Relaxed structures from a DFT study of Zn at the Σ3 (110) twist grain boundary in bcc Mo

They can include metastable forms and reference structures, such as a clean host or a free molecule. Learned potentials proposed many of the starting structures, and made any amorphous part.

A periodic cell (Mo155Zn), relaxed in r2SCAN with the first 24 atoms held:
156
Lattice="7.7178 5.4573 0 -7.7178 5.4573 0 -1.2939 -1.0299 29.1011" pbc="T T T"
Mo -3.859 4.106 0.008
Mo 3.859 4.106 0.008
Mo -3.859 6.834 0.008
Mo 3.859 6.834 0.008
Mo -1.278 2.285 0.075
Mo 1.276 3.164 0.08
Mo -1.278 5.014 0.075
Mo 6.44 5.014 0.075
Mo -6.442 5.892 0.08
Mo 1.276 5.893 0.08
Mo -1.278 7.742 0.075
Mo 1.276 8.621 0.08
Mo -3.873 1.317 26.81
Mo 1.288 2.204 26.816
Mo -3.873 4.046 26.81
Mo 3.845 4.046 26.81
Mo -6.43 4.932 26.816
Mo 1.288 4.933 26.816
Mo -3.873 6.774 26.81
Mo 1.288 7.661 26.816
Mo -1.293 0.379 26.88
Mo -1.293 3.108 26.88
Mo -1.293 5.836 26.88
Mo -1.293 8.565 26.88
Mo 0 1.368 2.29
Mo 2.575 2.282 2.273
Mo -2.574 3.186 2.276
Mo 0 4.096 2.286
Mo -5.143 5.011 2.275
Mo 2.574 5.011 2.276
Mo -2.574 5.915 2.274
Mo 5.145 5.915 2.273
Mo -0.001 6.824 2.289
Mo 2.575 7.74 2.275
Mo -2.574 8.644 2.277
Mo 0 9.551 2.286
Mo -1.288 2.287 4.505
Mo 1.288 3.191 4.505
Mo -3.858 4.104 4.498
Mo 3.86 4.105 4.495
Mo -1.289 5.015 4.506
Mo 6.43 5.016 4.507
Mo -6.432 5.916 4.499
Mo 1.287 5.919 4.504
Mo -3.86 6.832 4.5
Mo 3.858 6.831 4.5
Mo -1.288 7.744 4.505
Mo 1.287 8.649 4.505
Mo -0.001 1.382 6.737
Mo 2.574 2.288 6.728
Mo -2.578 3.199 6.733
Mo -0.002 4.109 6.735
Mo -5.144 5.017 6.742
Mo 2.572 5.019 6.742
Mo -2.574 5.928 6.734
Mo 5.139 5.927 6.734
Mo -0.001 6.838 6.735
Mo 2.575 7.747 6.733
Mo -2.577 8.656 6.735
Mo 0 9.566 6.736
Mo -1.292 2.292 8.96
Mo 1.289 3.2 8.962
Mo -3.864 4.11 8.963
Mo 3.856 4.112 8.97
Mo -1.293 5.024 8.958
Mo 6.428 5.025 8.964
Mo -6.429 5.932 8.965
Mo 1.289 5.935 8.957
Mo -3.864 6.847 8.968
Mo 3.862 6.852 8.98
Mo -1.288 7.756 8.967
Mo 1.278 8.646 8.976
Mo 0.016 4.102 11.143
Mo -0.005 1.386 11.183
Mo 2.571 2.302 11.196
Mo -2.562 3.23 11.225
Mo -5.152 5.029 11.188
Mo 2.576 5.032 11.19
Mo -2.597 5.939 11.172
Mo 5.139 5.93 11.192
Mo -0.029 6.812 11.22
Mo 2.571 7.76 11.186
Mo -2.576 8.668 11.194
Mo -0.001 9.582 11.18
Mo -1.281 2.322 13.382
Mo 1.247 3.226 13.385
Zn -1.248 5.061 13.358
Mo 6.437 5.061 13.39
Mo -6.441 5.933 13.395
Mo 1.302 5.948 13.385
Mo -3.844 6.812 13.438
Mo 3.866 6.823 13.444
Mo -1.289 7.801 13.386
Mo 1.265 8.662 13.382
Mo -3.878 4.086 13.467
Mo 3.855 4.094 13.456
Mo -0.01 6.754 15.647
Mo -0.002 1.298 15.685
Mo -2.588 2.188 15.744
Mo -5.142 3.076 15.737
Mo 2.572 3.071 15.749
Mo -0.003 4.022 15.675
Mo -2.569 4.924 15.695
Mo 5.131 4.922 15.741
Mo 2.579 5.799 15.745
Mo -2.59 7.665 15.749
Mo -0.004 9.492 15.687
Mo -5.135 5.811 15.759
Mo -1.292 0.369 17.946
Mo 1.276 2.198 17.941
Mo -1.288 3.099 17.931
Mo -3.86 4.002 17.939
Mo -6.436 4.925 17.939
Mo 1.273 4.923 17.933
Mo -1.299 5.828 17.932
Mo -3.856 6.731 17.943
Mo 3.851 6.734 17.948
Mo 1.276 7.647 17.93
Mo -1.288 8.556 17.94
Mo 3.851 4.006 17.955
Mo -0.008 1.285 20.156
Mo -2.577 2.2 20.161
Mo -5.154 3.101 20.163
Mo 2.566 3.1 20.16
Mo -0.009 4.016 20.155
Mo -2.575 4.925 20.158
Mo 5.141 4.926 20.164
Mo -5.152 5.827 20.16
Mo 2.563 5.832 20.16
Mo -0.009 6.74 20.151
Mo -2.576 7.654 20.163
Mo -0.006 9.468 20.156
Mo -1.293 0.38 22.398
Mo -3.864 1.292 22.393
Mo 1.276 2.196 22.392
Mo -1.292 3.108 22.397
Mo -3.865 4.021 22.392
Mo 3.853 4.021 22.392
Mo -6.44 4.926 22.391
Mo 1.276 4.925 22.391
Mo -1.292 5.837 22.397
Mo -3.863 6.749 22.392
Mo 1.277 7.653 22.391
Mo -1.291 8.565 22.398
Mo -0.008 1.298 24.615
Mo -2.577 2.2 24.617
Mo -5.153 3.116 24.604
Mo 2.565 3.116 24.604
Mo -7.727 4.027 24.616
Mo -0.008 4.027 24.617
Mo -2.577 4.929 24.616
Mo 5.141 4.929 24.616
Mo -5.154 5.845 24.605
Mo 2.565 5.844 24.605
Mo -0.008 6.755 24.617
Mo -2.578 7.658 24.616

A periodic cell (Mo155Zn), relaxed in r2SCAN with the first 24 atoms held:
156
Lattice="7.7178 5.4573 0 -7.7178 5.4573 0 -1.2939 -1.0299 29.1011" pbc="T T T"
Mo -3.859 4.106 0.008
Mo 3.859 4.106 0.008
Mo -3.859 6.834 0.008
Mo 3.859 6.834 0.008
Mo -1.278 2.285 0.075
Mo 1.276 3.164 0.08
Mo -1.278 5.014 0.075
Mo 6.44 5.014 0.075
Mo -6.442 5.892 0.08
Mo 1.276 5.893 0.08
Mo -1.278 7.742 0.075
Mo 1.276 8.621 0.08
Mo -3.873 1.317 26.81
Mo 1.288 2.204 26.816
Mo -3.873 4.046 26.81
Mo 3.845 4.046 26.81
Mo -6.43 4.932 26.816
Mo 1.288 4.933 26.816
Mo -3.873 6.774 26.81
Mo 1.288 7.661 26.816
Mo -1.293 0.379 26.88
Mo -1.293 3.108 26.88
Mo -1.293 5.836 26.88
Mo -1.293 8.565 26.88
Mo 0 1.366 2.288
Mo 2.574 2.28 2.275
Mo -2.575 3.185 2.274
Mo -0.001 4.094 2.288
Mo -5.144 5.009 2.275
Mo 2.574 5.009 2.274
Mo -2.574 5.913 2.275
Mo 5.143 5.913 2.276
Mo -0.001 6.823 2.288
Mo 2.573 7.738 2.274
Mo -2.574 8.642 2.274
Mo -0.001 9.552 2.288
Mo -1.29 2.285 4.505
Mo 1.286 3.188 4.503
Mo -3.861 4.1 4.498
Mo 3.857 4.099 4.5
Mo -1.29 5.013 4.504
Mo 6.428 5.013 4.505
Mo -6.432 5.917 4.504
Mo 1.286 5.917 4.503
Mo -3.861 6.829 4.498
Mo 3.857 6.828 4.498
Mo -1.29 7.741 4.505
Mo 1.285 8.645 4.504
Mo -0.004 1.376 6.735
Mo 2.572 2.284 6.737
Mo -2.578 3.195 6.734
Mo -0.003 4.105 6.734
Mo -5.146 5.014 6.737
Mo 2.571 5.014 6.736
Mo -2.579 5.923 6.734
Mo 5.139 5.923 6.734
Mo -0.005 6.834 6.735
Mo 2.572 7.742 6.736
Mo -2.579 8.653 6.733
Mo -0.004 9.564 6.735
Mo -1.293 2.293 8.963
Mo 1.281 3.195 8.965
Mo -3.865 4.111 8.975
Mo 3.853 4.108 8.969
Mo -1.295 5.02 8.965
Mo 6.427 5.023 8.966
Mo -6.434 5.925 8.968
Mo 1.282 5.925 8.963
Mo -3.865 6.836 8.971
Mo 3.856 6.84 8.969
Mo -1.292 7.751 8.966
Mo 1.283 8.655 8.963
Mo -0.001 1.391 11.191
Mo 2.57 2.292 11.2
Mo -2.582 3.204 11.201
Mo -0.008 4.117 11.18
Mo -5.158 5.022 11.2
Mo 2.567 5.024 11.187
Mo -2.585 5.927 11.199
Mo 5.141 5.927 11.192
Mo -0.008 6.845 11.174
Mo 2.57 7.753 11.192
Mo -2.581 8.654 11.191
Mo 0.001 9.577 11.186
Mo -1.281 2.322 13.394
Mo 1.27 3.2 13.387
Mo 3.855 4.096 13.448
Mo 6.444 5.044 13.374
Mo -1.279 5.055 13.384
Mo -6.431 5.921 13.438
Mo 1.271 5.923 13.391
Mo 3.854 6.818 13.445
Mo -1.284 7.783 13.385
Mo 1.268 8.638 13.382
Mo -3.871 4.098 13.487
Mo -3.864 6.83 13.456
Mo -0.025 1.316 15.664
Mo -2.597 2.188 15.748
Mo -5.156 3.059 15.748
Mo 0 4.032 15.689
Mo -2.56 4.901 15.745
Mo 5.131 4.918 15.735
Mo 2.57 5.803 15.744
Mo -0.01 6.763 15.676
Mo -2.619 7.624 15.745
Mo 0.011 9.502 15.695
Mo 2.571 3.085 15.751
Zn -5.108 5.8 15.774
Mo -1.296 0.371 17.945
Mo 1.29 2.171 17.908
Mo -1.292 3.097 17.945
Mo -3.889 4.045 17.91
Mo 3.85 4.014 17.947
Mo 1.274 4.928 17.939
Mo -1.288 5.825 17.944
Mo 3.854 6.733 17.948
Mo 1.278 7.648 17.939
Mo -1.293 8.555 17.936
Mo -6.46 4.919 17.959
Mo -3.847 6.755 17.988
Mo -0.003 4.006 20.146
Mo -0.013 1.292 20.161
Mo -2.586 2.212 20.15
Mo -5.151 3.102 20.159
Mo 2.56 3.108 20.165
Mo -2.574 4.922 20.168
Mo 5.143 4.927 20.161
Mo -5.157 5.833 20.167
Mo 2.563 5.831 20.161
Mo -0.011 6.747 20.155
Mo -2.574 7.659 20.165
Mo -0.012 9.469 20.158
Mo -1.293 0.382 22.392
Mo -3.865 1.293 22.391
Mo 1.275 2.198 22.393
Mo -1.292 3.109 22.4
Mo -3.867 4.023 22.392
Mo 3.852 4.022 22.39
Mo -6.44 4.926 22.391
Mo 1.274 4.928 22.392
Mo -1.296 5.838 22.391
Mo -3.867 6.752 22.391
Mo 1.275 7.656 22.39
Mo -1.293 8.569 22.405
Mo -0.009 1.298 24.617
Mo -2.578 2.201 24.614
Mo -5.153 3.117 24.605
Mo 2.564 3.117 24.606
Mo -7.728 4.027 24.615
Mo -0.011 4.028 24.614
Mo -2.577 4.931 24.616
Mo 5.138 4.933 24.621
Mo -5.154 5.845 24.604
Mo 2.564 5.846 24.603
Mo -0.007 6.755 24.62
Mo -2.577 7.66 24.615

A periodic cell (Mo155Zn), relaxed in r2SCAN with the first 24 atoms held:
156
Lattice="7.7178 5.4573 0 -7.7178 5.4573 0 -1.2939 -1.0299 29.1011" pbc="T T T"
Mo -3.859 4.106 0.008
Mo 3.859 4.106 0.008
Mo -3.859 6.834 0.008
Mo 3.859 6.834 0.008
Mo -1.278 2.285 0.075
Mo 1.276 3.164 0.08
Mo -1.278 5.014 0.075
Mo 6.44 5.014 0.075
Mo -6.442 5.892 0.08
Mo 1.276 5.893 0.08
Mo -1.278 7.742 0.075
Mo 1.276 8.621 0.08
Mo -3.873 1.317 26.81
Mo 1.288 2.204 26.816
Mo -3.873 4.046 26.81
Mo 3.845 4.046 26.81
Mo -6.43 4.932 26.816
Mo 1.288 4.933 26.816
Mo -3.873 6.774 26.81
Mo 1.288 7.661 26.816
Mo -1.293 0.379 26.88
Mo -1.293 3.108 26.88
Mo -1.293 5.836 26.88
Mo -1.293 8.565 26.88
Mo 0 1.355 2.288
Mo 2.575 2.269 2.275
Mo -2.573 3.174 2.274
Mo 0 4.083 2.287
Mo -5.143 4.998 2.275
Mo 2.575 4.997 2.276
Mo -2.573 5.902 2.274
Mo 5.144 5.901 2.273
Mo 0.001 6.811 2.288
Mo 2.575 7.726 2.274
Mo -2.573 8.631 2.275
Mo 0.001 9.54 2.288
Mo -1.287 2.261 4.504
Mo 1.289 3.165 4.505
Mo -3.858 4.078 4.498
Mo 3.86 4.079 4.498
Mo -1.287 4.99 4.504
Mo 6.43 4.99 4.504
Mo -6.429 5.894 4.503
Mo 1.288 5.894 4.504
Mo -3.858 6.807 4.498
Mo 3.86 6.808 4.499
Mo -1.287 7.718 4.504
Mo 1.288 8.623 4.504
Mo 0.001 1.342 6.734
Mo 2.576 2.251 6.734
Mo -2.575 3.163 6.735
Mo 0.001 4.07 6.734
Mo -5.142 4.981 6.736
Mo 2.576 4.981 6.736
Mo -2.575 5.89 6.735
Mo 5.143 5.891 6.734
Mo 0.001 6.798 6.735
Mo 2.576 7.708 6.734
Mo -2.575 8.619 6.734
Mo 0.001 9.527 6.734
Mo -1.287 2.25 8.964
Mo 1.289 3.153 8.963
Mo -3.857 4.066 8.971
Mo 3.858 4.062 8.969
Mo -1.288 4.977 8.969
Mo 6.431 4.978 8.962
Mo -6.428 5.881 8.963
Mo 1.286 5.879 8.965
Mo -3.857 6.791 8.974
Mo 3.859 6.794 8.969
Mo -1.289 7.704 8.964
Mo 1.287 8.608 8.966
Mo 0.004 1.327 11.177
Mo 2.576 2.239 11.2
Mo -2.577 3.148 11.2
Mo -0.005 4.053 11.188
Mo -5.138 4.972 11.197
Mo 2.572 4.973 11.193
Mo -2.567 5.876 11.201
Mo 5.145 5.874 11.186
Mo -0.008 6.78 11.188
Mo 2.575 7.702 11.191
Mo -2.575 8.604 11.191
Mo 0.001 9.513 11.174
Mo -1.27 2.242 13.376
Mo 1.278 3.126 13.396
Mo 3.861 4.06 13.448
Mo -1.295 4.973 13.44
Mo 6.443 4.979 13.386
Mo -6.443 5.85 13.382
Mo 1.27 5.857 13.376
Mo -1.273 7.715 13.382
Mo 1.281 8.579 13.387
Mo -3.861 4.046 13.456
Mo -3.856 6.783 13.479
Mo 3.859 6.783 13.452
Mo -0.01 1.33 15.683
Mo -2.576 2.245 15.745
Mo 0.018 4.051 15.662
Mo 5.14 4.983 15.74
Mo -5.166 5.89 15.747
Mo 2.581 5.873 15.742
Mo -0.011 6.776 15.695
Mo -2.572 7.731 15.747
Mo 0.002 9.512 15.673
Mo 2.591 3.145 15.754
Mo -5.101 3.172 15.751
Zn -2.615 4.989 15.787
Mo -1.282 0.41 17.938
Mo 1.283 2.243 17.943
Mo -1.298 3.17 17.907
Mo 3.858 4.061 17.949
Mo -6.437 4.975 17.941
Mo 1.289 4.968 17.944
Mo -3.832 6.749 17.91
Mo 3.864 6.779 17.946
Mo 1.286 7.7 17.935
Mo -1.284 8.607 17.94
Mo -3.876 4.039 17.99
Mo -1.263 5.879 17.962
Mo -0.008 1.332 20.146
Mo 2.579 3.124 20.15
Mo -2.567 2.229 20.166
Mo -5.15 3.136 20.164
Mo 0.002 4.046 20.161
Mo -2.566 4.963 20.168
Mo 5.148 4.963 20.161
Mo -5.152 5.873 20.168
Mo 2.567 5.868 20.161
Mo 0.002 6.783 20.159
Mo -2.574 7.693 20.16
Mo 0 9.505 20.155
Mo -1.287 0.402 22.398
Mo -3.86 1.318 22.39
Mo 1.28 2.222 22.394
Mo -1.288 3.133 22.4
Mo -3.859 4.046 22.391
Mo 3.856 4.047 22.392
Mo 1.281 4.948 22.385
Mo -6.434 4.951 22.384
Mo -1.29 5.861 22.398
Mo -3.859 6.775 22.393
Mo 1.281 7.677 22.398
Mo -1.287 8.589 22.397
Mo -0.005 1.309 24.614
Mo -2.574 2.214 24.616
Mo -5.151 3.13 24.604
Mo 2.567 3.13 24.603
Mo -7.725 4.041 24.621
Mo -0.006 4.041 24.617
Mo -2.574 4.943 24.614
Mo 5.144 4.944 24.613
Mo -5.151 5.857 24.606
Mo 2.569 5.855 24.611
Mo -0.005 6.767 24.615
Mo -2.576 7.671 24.616

A periodic cell (Mo155Zn), relaxed in r2SCAN with the first 24 atoms held:
156
Lattice="7.7178 5.4573 0 -7.7178 5.4573 0 -1.2939 -1.0299 29.1011" pbc="T T T"
Mo -3.859 4.106 0.008
Mo 3.859 4.106 0.008
Mo -3.859 6.834 0.008
Mo 3.859 6.834 0.008
Mo -1.278 2.285 0.075
Mo 1.276 3.164 0.08
Mo -1.278 5.014 0.075
Mo 6.44 5.014 0.075
Mo -6.442 5.892 0.08
Mo 1.276 5.893 0.08
Mo -1.278 7.742 0.075
Mo 1.276 8.621 0.08
Mo -3.873 1.317 26.81
Mo 1.288 2.204 26.816
Mo -3.873 4.046 26.81
Mo 3.845 4.046 26.81
Mo -6.43 4.932 26.816
Mo 1.288 4.933 26.816
Mo -3.873 6.774 26.81
Mo 1.288 7.661 26.816
Mo -1.293 0.379 26.88
Mo -1.293 3.108 26.88
Mo -1.293 5.836 26.88
Mo -1.293 8.565 26.88
Mo 0.002 1.355 2.287
Mo 2.577 2.27 2.276
Mo -2.571 3.173 2.273
Mo 0.001 4.084 2.289
Mo -5.141 4.998 2.274
Mo 2.576 4.998 2.273
Mo -2.572 5.903 2.275
Mo 5.147 5.903 2.275
Mo 0.003 6.814 2.285
Mo 2.577 7.727 2.276
Mo -2.572 8.631 2.275
Mo 0.002 9.542 2.289
Mo -1.285 2.263 4.506
Mo 1.291 3.168 4.503
Mo -3.854 4.08 4.5
Mo 3.864 4.081 4.5
Mo -1.283 4.995 4.5
Mo 6.434 4.992 4.504
Mo -6.426 5.896 4.505
Mo 1.291 5.896 4.505
Mo -3.856 6.809 4.498
Mo 3.861 6.807 4.494
Mo -1.284 7.72 4.506
Mo 1.291 8.625 4.504
Mo 0.006 1.345 6.734
Mo 2.582 2.255 6.734
Mo -2.57 3.165 6.727
Mo 0.006 4.072 6.737
Mo -5.14 4.983 6.736
Mo 2.582 4.984 6.735
Mo -2.57 5.894 6.74
Mo 5.149 5.892 6.741
Mo 0.004 6.802 6.736
Mo 2.581 7.712 6.736
Mo -2.572 8.621 6.731
Mo 0.006 9.53 6.734
Mo -1.285 2.253 8.962
Mo 1.295 3.162 8.959
Mo -3.849 4.064 8.968
Mo 3.859 4.058 8.981
Mo -1.285 4.979 8.965
Mo 6.432 4.975 8.957
Mo -6.421 5.885 8.956
Mo 1.295 5.885 8.964
Mo -3.85 6.801 8.963
Mo 3.866 6.798 8.971
Mo -1.274 7.721 8.977
Mo 1.292 8.612 8.965
Mo -0.012 1.353 11.14
Mo 2.565 2.219 11.226
Mo -2.566 3.147 11.196
Mo 0.011 4.069 11.183
Mo -5.115 4.967 11.169
Mo 2.583 4.978 11.193
Mo -2.561 5.879 11.189
Mo 5.146 5.874 11.193
Mo 0.005 6.787 11.18
Mo 2.58 7.698 11.195
Mo -2.568 8.605 11.187
Mo 0.033 9.556 11.22
Zn -6.467 5.857 13.34
Mo -1.237 2.227 13.378
Mo 1.287 3.136 13.385
Mo -3.862 4.069 13.438
Mo -1.27 4.98 13.39
Mo 6.419 4.965 13.383
Mo 1.285 5.857 13.392
Mo -1.259 7.709 13.377
Mo 1.292 8.573 13.386
Mo 3.854 4.059 13.451
Mo -3.836 6.792 13.471
Mo 3.866 6.79 13.459
Mo -0.004 1.333 15.674
Mo -2.579 2.248 15.744
Mo -0.004 4.056 15.681
Mo 5.131 4.979 15.746
Mo -5.159 5.864 15.693
Mo 2.58 5.86 15.75
Mo -0.001 6.779 15.684
Mo -2.583 7.701 15.733
Mo -0.004 9.513 15.656
Mo -5.135 3.123 15.75
Mo 2.584 3.14 15.757
Mo -2.591 4.971 15.755
Mo -1.282 0.41 17.936
Mo 1.279 2.234 17.931
Mo -1.285 3.134 17.941
Mo -3.869 4.056 17.941
Mo -6.428 4.962 17.928
Mo 1.283 4.965 17.946
Mo -1.29 5.865 17.939
Mo -3.865 6.784 17.941
Mo 1.28 7.692 17.94
Mo -1.284 8.598 17.932
Mo 3.862 4.052 17.951
Mo 3.861 6.781 17.955
Mo -0.003 1.315 20.154
Mo -2.574 2.231 20.16
Mo -5.151 3.136 20.162
Mo 2.569 3.131 20.161
Mo -0.004 4.047 20.156
Mo -2.574 4.961 20.16
Mo 5.147 4.957 20.161
Mo -5.151 5.863 20.157
Mo 2.568 5.862 20.163
Mo -0.006 6.778 20.156
Mo -2.572 7.687 20.163
Mo -0.003 9.507 20.152
Mo -1.289 0.401 22.398
Mo -3.861 1.315 22.392
Mo 1.278 2.218 22.391
Mo -1.29 3.131 22.398
Mo -3.862 4.045 22.392
Mo 3.855 4.044 22.393
Mo -6.439 4.947 22.391
Mo 1.279 4.947 22.391
Mo -1.29 5.858 22.398
Mo -3.861 6.773 22.392
Mo 1.278 7.676 22.392
Mo -1.29 8.588 22.399
Mo -0.007 1.309 24.617
Mo -2.577 2.213 24.615
Mo -5.152 3.127 24.606
Mo 2.565 3.128 24.606
Mo -7.725 4.038 24.616
Mo -0.007 4.037 24.615
Mo -2.576 4.941 24.616
Mo 5.142 4.942 24.616
Mo -5.152 5.857 24.605
Mo 2.566 5.857 24.605
Mo -0.007 6.766 24.616
Mo -2.576 7.67 24.615

A periodic cell (Mo155Zn), relaxed in r2SCAN with the first 24 atoms held:
156
Lattice="7.7178 5.4573 0 -7.7178 5.4573 0 -1.2939 -1.0299 29.1011" pbc="T T T"
Mo -3.859 4.106 0.008
Mo 3.859 4.106 0.008
Mo -3.859 6.834 0.008
Mo 3.859 6.834 0.008
Mo -1.278 2.285 0.075
Mo 1.276 3.164 0.08
Mo -1.278 5.014 0.075
Mo 6.44 5.014 0.075
Mo -6.442 5.892 0.08
Mo 1.276 5.893 0.08
Mo -1.278 7.742 0.075
Mo 1.276 8.621 0.08
Mo -3.873 1.317 26.81
Mo 1.288 2.204 26.816
Mo -3.873 4.046 26.81
Mo 3.845 4.046 26.81
Mo -6.43 4.932 26.816
Mo 1.288 4.933 26.816
Mo -3.873 6.774 26.81
Mo 1.288 7.661 26.816
Mo -1.293 0.379 26.88
Mo -1.293 3.108 26.88
Mo -1.293 5.836 26.88
Mo -1.293 8.565 26.88
Mo -0.004 1.379 2.288
Mo 2.571 2.295 2.274
Mo -2.577 3.199 2.275
Mo -0.004 4.108 2.287
Mo -5.147 5.023 2.274
Mo 2.571 5.023 2.274
Mo -2.578 5.927 2.275
Mo 5.139 5.927 2.275
Mo -0.004 6.837 2.287
Mo 2.571 7.752 2.275
Mo -2.578 8.657 2.274
Mo -0.004 9.566 2.287
Mo -1.296 2.31 4.503
Mo 1.281 3.214 4.503
Mo -3.867 4.126 4.499
Mo 3.851 4.126 4.499
Mo -1.295 5.04 4.504
Mo 6.422 5.039 4.505
Mo -6.438 5.943 4.503
Mo 1.28 5.942 4.502
Mo -3.866 6.855 4.498
Mo 3.851 6.854 4.498
Mo -1.295 7.768 4.504
Mo 1.28 8.671 4.503
Mo -0.012 1.414 6.736
Mo 2.563 2.322 6.737
Mo -2.588 3.234 6.734
Mo -0.013 4.142 6.734
Mo -5.154 5.052 6.736
Mo 2.565 5.053 6.736
Mo -2.586 5.965 6.731
Mo 5.132 5.964 6.734
Mo -0.012 6.873 6.737
Mo 2.562 7.779 6.734
Mo -2.587 8.691 6.733
Mo -0.012 9.601 6.736
Mo -1.3 2.34 8.971
Mo 1.272 3.249 8.959
Mo -3.874 4.156 8.962
Mo 3.845 4.159 8.969
Mo -1.304 5.07 8.965
Mo 6.416 5.07 8.966
Mo -6.447 5.977 8.966
Mo 1.272 5.976 8.962
Mo -3.875 6.887 8.97
Mo 3.844 6.888 8.97
Mo -1.301 7.803 8.966
Mo 1.274 8.708 8.965
Mo -0.014 1.45 11.176
Mo 2.556 2.353 11.187
Mo -2.597 3.257 11.191
Mo -0.021 4.176 11.18
Mo -5.162 5.08 11.196
Mo 2.554 5.08 11.191
Mo -2.594 5.991 11.185
Mo 5.128 5.991 11.201
Mo -0.016 6.91 11.179
Mo 2.553 7.808 11.193
Mo -2.586 8.727 11.199
Mo -0.016 9.64 11.193
Mo -1.297 2.411 13.419
Mo 1.256 3.28 13.389
Mo -3.883 4.139 13.432
Mo 3.836 4.139 13.434
Mo -1.304 5.134 13.376
Mo 6.427 5.16 13.429
Mo -6.453 6.018 13.412
Mo 1.256 6 13.394
Mo -3.882 6.877 13.43
Mo 3.831 6.863 13.444
Mo -1.301 7.857 13.389
Mo 1.256 8.736 13.405
Zn -0.042 1.265 15.692
Mo -2.623 2.144 15.733
Mo 2.508 2.983 15.737
Mo -0.032 4.018 15.69
Mo -2.607 4.865 15.729
Mo 5.113 4.861 15.74
Mo -5.159 5.706 15.733
Mo 2.547 5.738 15.744
Mo -0.031 6.728 15.692
Mo -2.617 7.59 15.732
Mo -0.033 9.43 15.705
Mo -5.17 2.998 15.754
Mo -1.298 3.026 17.91
Mo -3.885 3.956 17.949
Mo 3.829 3.957 17.946
Mo -6.478 4.896 17.92
Mo 1.25 4.88 17.94
Mo -1.32 5.789 17.939
Mo 1.258 7.6 17.945
Mo -1.313 8.504 17.942
Mo -1.333 0.318 17.965
Mo 1.266 2.146 17.957
Mo -3.885 6.684 17.952
Mo 3.826 6.685 17.956
Mo -0.026 1.249 20.164
Mo -2.596 2.167 20.166
Mo -5.175 3.074 20.154
Mo 2.547 3.069 20.162
Mo -0.027 3.981 20.155
Mo -2.588 4.88 20.154
Mo 5.12 4.886 20.166
Mo -5.167 5.789 20.163
Mo 2.549 5.795 20.16
Mo -0.027 6.708 20.16
Mo -2.598 7.619 20.162
Mo -0.025 9.434 20.158
Mo -1.303 0.358 22.395
Mo -3.875 1.268 22.386
Mo 1.264 2.172 22.391
Mo -1.304 3.086 22.397
Mo -3.876 3.998 22.394
Mo 3.84 3.998 22.398
Mo -6.453 4.901 22.394
Mo 1.265 4.9 22.392
Mo -1.305 5.815 22.396
Mo -3.878 6.726 22.387
Mo 1.266 7.629 22.392
Mo -1.306 8.543 22.397
Mo -0.015 1.286 24.616
Mo -2.583 2.188 24.617
Mo -5.159 3.102 24.603
Mo 2.559 3.103 24.603
Mo -7.732 4.016 24.617
Mo -0.015 4.015 24.616
Mo -2.584 4.918 24.615
Mo 5.134 4.917 24.616
Mo -5.159 5.833 24.605
Mo 2.557 5.835 24.61
Mo -0.015 6.743 24.615
Mo -2.581 7.644 24.62
